Relaxed structures: P4/mmm TiAl(001) on Pnma LaInO3(100)

6 cells of TiAl(001) on 1 of LaInO3(100), with [100] along [001]; the film is strained by +2.0% and −2.3% in the plane and +0.1% along its normal. The learned potential PET-MAD placed the film on the substrate, for up to three pairs of terminations. DFT then relaxed up to 6 Å on each side of the interface, with the rest of the substrate held and the rest of the film rigid, and the same atoms of each slab alone.

The interface (18 Al, 14 In, 14 La, 42 O and 18 Ti atoms), relaxed in r2SCAN+rVV10:
106
Lattice="5.7234 0 0 0 8.2268 0 0 0 44.8" pbc="T T F"
O 3.78 0.142 6.663
O 3.778 3.973 6.661
O 0.653 2.057 7.255
La 3.011 6.172 7.321
In 5.638 0.11 7.604
In 5.637 4.004 7.603
La 2.931 2.059 7.727
O 5.314 6.168 7.696
O 1.694 4.598 8.669
O 1.693 7.744 8.67
O 4.659 0.428 9.456
O 4.656 3.676 9.453
La 0.122 6.171 10.149
O 2.215 2.056 10.189
In 2.838 0.021 10.488
In 2.838 4.093 10.489
O 3.464 6.17 10.659
La 5.637 2.055 10.864
O 1.121 4.61 11.689
O 1.121 7.731 11.689
O 3.982 0.496 12.301
O 3.982 3.617 12.301
O 0.654 2.057 13.209
La 2.772 6.17 13.162
In 0 0 13.48
In 0 4.113 13.48
La 2.951 2.057 13.798
O 5.069 6.17 13.75
O 1.741 4.61 14.659
O 1.741 7.731 14.659
O 4.603 0.496 15.271
O 4.603 3.617 15.271
La 0.089 6.17 16.132
O 2.208 2.057 16.18
In 2.862 0 16.45
In 2.862 4.113 16.45
O 3.516 6.17 16.721
La 5.634 2.057 16.768
O 1.121 4.61 17.629
O 1.121 7.731 17.629
O 3.982 0.496 18.241
O 3.982 3.617 18.241
La 2.772 6.17 19.102
O 0.654 2.057 19.15
In 0 0 19.42
In 0 4.113 19.42
La 2.951 2.057 19.739
O 5.069 6.17 19.691
O 1.741 4.61 20.6
O 1.741 7.731 20.6
O 4.601 0.511 21.202
O 4.6 3.604 21.201
La 0.105 6.17 22.088
O 2.296 2.057 22.309
In 2.888 4.158 22.361
In 2.888 8.183 22.361
O 3.541 6.17 22.596
La 5.653 2.058 22.71
O 1.169 4.615 23.572
O 1.166 7.727 23.57
O 3.94 0.263 24.264
O 3.946 3.844 24.258
La 2.529 6.173 24.929
O 0.421 2.057 24.977
La 2.708 2.057 25.192
In 5.548 0.031 25.73
In 5.547 4.084 25.73
O 2.555 0.733 27.274
O 2.553 3.385 27.272
O 2.606 6.172 27.282
Ti 1.134 4.785 28.142
Ti 1.134 7.559 28.142
Ti 1.226 2.059 28.321
Ti 3.953 2.058 28.344
Ti 3.852 4.758 28.254
Ti 3.852 7.585 28.255
Al 5.429 0.676 30.237
Al 5.429 3.441 30.237
Al 5.401 6.172 30.186
Al 2.531 0.664 30.328
Al 2.531 3.453 30.328
Al 2.507 6.172 30.304
Ti 1.113 2.058 32.325
Ti 3.995 2.059 32.331
Ti 3.98 4.807 32.328
Ti 3.98 7.537 32.328
Ti 1.091 4.808 32.353
Ti 1.091 7.535 32.354
Al 2.541 0.687 34.344
Al 5.403 0.687 34.344
Al 2.541 3.429 34.344
Al 5.403 3.429 34.344
Al 2.541 6.172 34.344
Al 5.403 6.172 34.344
Ti 1.111 2.059 36.385
Ti 3.972 2.059 36.385
Ti 1.111 4.801 36.385
Ti 3.972 4.801 36.385
Ti 1.111 7.544 36.385
Ti 3.972 7.544 36.385
Al 2.54 0.689 38.309
Al 5.402 0.689 38.309
Al 2.54 3.431 38.309
Al 5.402 3.431 38.309
Al 2.54 6.173 38.309
Al 5.402 6.173 38.309

The strained slab of P4/mmm TiAl(001) alone (18 Al and 18 Ti atoms), relaxed in r2SCAN+rVV10:
36
Lattice="5.7234 0 0 0 8.2268 0 0 0 23.04" pbc="T T F"
Ti 1.107 2.058 6.517
Ti 3.969 2.058 6.518
Ti 1.107 4.8 6.517
Ti 3.968 4.8 6.517
Ti 1.107 7.543 6.517
Ti 3.968 7.542 6.517
Al 2.538 0.686 8.456
Al 5.399 0.686 8.456
Al 2.538 3.429 8.456
Al 5.4 3.429 8.456
Al 2.538 6.171 8.456
Al 5.399 6.171 8.456
Ti 1.107 2.058 10.505
Ti 3.969 2.058 10.504
Ti 1.107 4.8 10.504
Ti 3.969 4.8 10.504
Ti 1.107 7.542 10.504
Ti 3.969 7.542 10.504
Al 2.538 0.686 12.515
Al 5.4 0.686 12.515
Al 2.538 3.428 12.515
Al 5.4 3.428 12.515
Al 2.538 6.171 12.515
Al 5.4 6.171 12.515
Ti 1.108 2.058 14.555
Ti 3.969 2.058 14.555
Ti 1.108 4.8 14.555
Ti 3.969 4.8 14.555
Ti 1.108 7.543 14.555
Ti 3.969 7.543 14.555
Al 2.537 0.688 16.48
Al 5.399 0.688 16.48
Al 2.537 3.43 16.48
Al 5.399 3.43 16.48
Al 2.537 6.172 16.48
Al 5.399 6.172 16.48

The interface (18 Al, 14 In, 14 La, 42 O and 18 Ti atoms), relaxed in r2SCAN+rVV10:
106
Lattice="5.7234 0 0 0 8.2268 0 0 0 44.8" pbc="T T F"
O 3.78 0.142 6.725
O 3.778 3.973 6.723
O 0.653 2.057 7.317
La 3.011 6.172 7.383
In 5.638 0.11 7.666
In 5.637 4.004 7.665
La 2.931 2.059 7.789
O 5.314 6.168 7.758
O 1.694 4.598 8.731
O 1.693 7.744 8.732
O 4.659 0.428 9.518
O 4.656 3.676 9.515
La 0.122 6.171 10.211
O 2.215 2.056 10.251
In 2.838 0.021 10.55
In 2.838 4.093 10.551
O 3.464 6.17 10.721
La 5.637 2.055 10.926
O 1.121 4.61 11.751
O 1.121 7.731 11.751
O 3.982 0.496 12.363
O 3.982 3.617 12.363
La 2.772 6.17 13.224
O 0.654 2.057 13.271
In 0 0 13.542
In 0 4.113 13.542
O 5.069 6.17 13.812
La 2.951 2.057 13.86
O 1.741 4.61 14.721
O 1.741 7.731 14.721
O 4.603 0.496 15.333
O 4.603 3.617 15.333
O 2.208 2.057 16.242
La 0.089 6.17 16.194
In 2.862 0 16.512
In 2.862 4.113 16.512
La 5.634 2.057 16.83
O 3.516 6.17 16.783
O 1.121 4.61 17.691
O 1.121 7.731 17.691
O 3.982 0.496 18.303
O 3.982 3.617 18.303
O 0.654 2.057 19.212
La 2.772 6.17 19.164
In 0 0 19.483
In 0 4.113 19.483
La 2.951 2.057 19.801
O 5.069 6.17 19.753
O 1.741 4.61 20.662
O 1.741 7.731 20.662
O 4.579 0.491 21.223
O 4.593 3.642 21.247
O 2.26 2.068 22.231
La 0.105 6.162 22.172
In 2.858 4.137 22.442
In 2.851 8.213 22.413
La 5.641 2.051 22.715
O 3.523 6.177 22.702
O 1.132 7.691 23.692
O 1.191 4.701 23.795
O 4.09 0.439 24.099
O 4.087 3.691 24.145
O 0.739 2.092 24.932
La 2.788 6.211 25.023
La 2.962 2.021 25.382
In 5.72 0.091 25.608
In 5.704 4.018 25.643
O 5.021 6.079 26.123
O 2.105 8.11 26.344
O 2.05 4.556 26.785
Al 4.92 5.979 27.991
Al 2.037 0.289 28.099
Al 4.89 0.482 28.148
Al 1.999 3.249 28.231
Al 4.891 3.18 28.173
Al 2.031 5.766 28.275
Ti 3.451 1.778 30.034
Ti 3.482 7.245 30.035
Ti 0.602 7.251 30.047
Ti 0.609 1.778 30.081
Ti 0.581 4.53 30.194
Ti 3.473 4.526 30.199
Al 2.038 0.405 32.142
Al 4.89 0.404 32.14
Al 2.033 3.13 32.168
Al 4.887 3.132 32.171
Al 2.033 5.909 32.17
Al 4.891 5.911 32.178
Ti 0.6 1.778 34.175
Ti 3.462 1.778 34.175
Ti 0.6 4.52 34.175
Ti 3.462 4.52 34.175
Ti 0.6 7.262 34.175
Ti 3.462 7.262 34.175
Al 2.031 0.409 36.195
Al 4.893 0.409 36.195
Al 2.031 3.151 36.195
Al 4.893 3.151 36.195
Al 2.031 5.894 36.195
Al 4.893 5.894 36.195
Ti 0.597 1.777 38.117
Ti 3.459 1.777 38.117
Ti 0.597 4.519 38.117
Ti 3.459 4.519 38.117
Ti 0.597 7.261 38.117
Ti 3.459 7.261 38.117

The strained slab of P4/mmm TiAl(001) alone (18 Al and 18 Ti atoms), relaxed in r2SCAN+rVV10:
36
Lattice="5.7234 0 0 0 8.2268 0 0 0 23.04" pbc="T T F"
Al 2.006 0.423 6.562
Al 4.867 0.423 6.562
Al 2.006 3.166 6.562
Al 4.867 3.166 6.562
Al 2.006 5.908 6.562
Al 4.867 5.907 6.562
Ti 0.575 1.794 8.461
Ti 3.437 1.794 8.461
Ti 0.575 4.537 8.461
Ti 3.437 4.537 8.461
Ti 0.575 7.279 8.461
Ti 3.437 7.279 8.461
Al 2.006 0.423 10.524
Al 4.868 0.423 10.524
Al 2.006 3.165 10.524
Al 4.868 3.165 10.524
Al 2.006 5.908 10.524
Al 4.868 5.908 10.524
Ti 0.576 1.794 12.539
Ti 3.438 1.794 12.539
Ti 0.576 4.536 12.539
Ti 3.438 4.536 12.539
Ti 0.576 7.279 12.539
Ti 3.438 7.279 12.539
Al 2.007 0.425 14.559
Al 4.868 0.425 14.559
Al 2.007 3.168 14.559
Al 4.868 3.168 14.559
Al 2.007 5.91 14.559
Al 4.868 5.91 14.559
Ti 0.572 1.793 16.482
Ti 3.434 1.793 16.482
Ti 0.572 4.535 16.482
Ti 3.434 4.535 16.482
Ti 0.572 7.278 16.482
Ti 3.434 7.278 16.482
